Relaxed crystal structures

AlGe8As (R3m), relaxed in r2SCAN+rVV10:
{"group": "R3m", "cell": {"a": 4.002, "c": 49.151}, "sites": [["Al", "3a", 0, 0, 0.05], ["As", "3a", 0, 0, 0.4006], ["Ge", "3a", 0, 0, -0.0004], ["Ge", "3a", 0, 0, 0.1999], ["Ge", "3a", 0, 0, 0.2497], ["Ge", "3a", 0, 0, 0.4504], ["Ge", "3a", 0, 0, 0.5996], ["Ge", "3a", 0, 0, 0.6494], ["Ge", "3a", 0, 0, 0.8001], ["Ge", "3a", 0, 0, 0.8499]]}

AlGe8Sb (Pmn21), relaxed in r2SCAN+rVV10:
{"group": "Pmn2_1", "cell": {"a": 4.064, "b": 20.465, "c": 5.742}, "sites": [["Al", "2a", 0, 0.0589, 0.985], ["Sb", "2a", 0, 0.9443, 0.7666], ["Ge", "2a", 0, 0.1593, 0.7481], ["Ge", "2a", 0, 0.2572, -0.005], ["Ge", "2a", 0, 0.3543, 0.7429], ["Ge", "2a", 0, 0.4514, -0.0044], ["Ge", "2a", 0, 0.5484, 0.7429], ["Ge", "2a", 0, 0.6455, -0.0041], ["Ge", "2a", 0, 0.7418, 0.7397], ["Ge", "2a", 0, 0.8347, 0.0084]]}

Ga2Ge3Se (I-4m2), relaxed in r2SCAN+rVV10:
{"group": "I-4m2", "cell": {"a": 4.078, "c": 16.78}, "sites": [["Se", "2a", 0, 0, 0], ["Ga", "4f", 0, 0.5, 0.0919], ["Ge", "4e", 0, 0, 0.3334], ["Ge", "2d", 0, 0.5, 0.75]]}

Al2Ge7Se (I-4m2), relaxed in r2SCAN+rVV10:
{"group": "I-4m2", "cell": {"a": 4.052, "c": 28.119}, "sites": [["Se", "2a", 0, 0, 0], ["Al", "4f", 0, 0.5, 0.0545], ["Ge", "4e", 0, 0, 0.3995], ["Ge", "4f", 0, 0.5, 0.8495], ["Ge", "4e", 0, 0, 0.2003], ["Ge", "2c", 0, 0.5, 0.25]]}

Ga2Ge2Se (I41/amd), relaxed in r2SCAN:
{"group": "I4_1/amd", "origin": 1, "cell": {"a": 4.121, "c": 27.937}, "sites": [["Se", "4a", 0, 0, 0], ["Ga", "8e", 0, 0, 0.1949], ["Ge", "8e", 0, 0, 0.4]]}

AlGe8Sb (Pmn21), relaxed in r2SCAN+rVV10:
{"group": "Pmn2_1", "cell": {"a": 4.067, "b": 40.986, "c": 5.726}, "sites": [["Al", "2a", 0, 0.0283, 0.9995], ["Al", "2a", 0, 0.9144, 0.985], ["Sb", "2a", 0, 0.0841, 0.7653], ["Sb", "2a", 0, 0.972, 0.7761], ["Ge", "2a", 0, 0.1386, 0.0092], ["Ge", "2a", 0, 0.1851, 0.7404], ["Ge", "2a", 0, 0.2332, 0.9968], ["Ge", "2a", 0, 0.2817, 0.7435], ["Ge", "2a", 0, 0.3302, 0.9964], ["Ge", "2a", 0, 0.3787, 0.7435], ["Ge", "2a", 0, 0.4272, 0.9963], ["Ge", "2a", 0, 0.4757, 0.7435], ["Ge", "2a", 0, 0.5243, 0.9963], ["Ge", "2a", 0, 0.5728, 0.7435], ["Ge", "2a", 0, 0.6213, 0.9963], ["Ge", "2a", 0, 0.6698, 0.7436], ["Ge", "2a", 0, 0.7183, 0.9964], ["Ge", "2a", 0, 0.7668, 0.7437], ["Ge", "2a", 0, 0.8154, 0.9959], ["Ge", "2a", 0, 0.8642, 0.7487]]}

AlGe8Sb (R3m), relaxed in r2SCAN+rVV10:
{"group": "R3m", "cell": {"a": 4.068, "c": 50.138}, "sites": [["Al", "3a", 0, 0, 0.0493], ["Sb", "3a", 0, 0, 0.404], ["Ge", "3a", 0, 0, -0.0001], ["Ge", "3a", 0, 0, 0.2035], ["Ge", "3a", 0, 0, 0.2524], ["Ge", "3a", 0, 0, 0.4564], ["Ge", "3a", 0, 0, 0.6015], ["Ge", "3a", 0, 0, 0.6504], ["Ge", "3a", 0, 0, 0.8053], ["Ge", "3a", 0, 0, 0.8543]]}

AlGe8Sb (Imm2), relaxed in r2SCAN+rVV10:
{"group": "Imm2", "cell": {"a": 4.063, "b": 20.446, "c": 5.758}, "sites": [["Al", "2a", 0, 0, 0.99], ["Sb", "2b", 0, 0.5, 0.7762], ["Ge", "4d", 0, 0.1034, 0.7672], ["Ge", "4d", 0, 0.2015, 0.0122], ["Ge", "4d", 0, 0.298, 0.7568], ["Ge", "4d", 0, 0.3912, 0.0256]]}
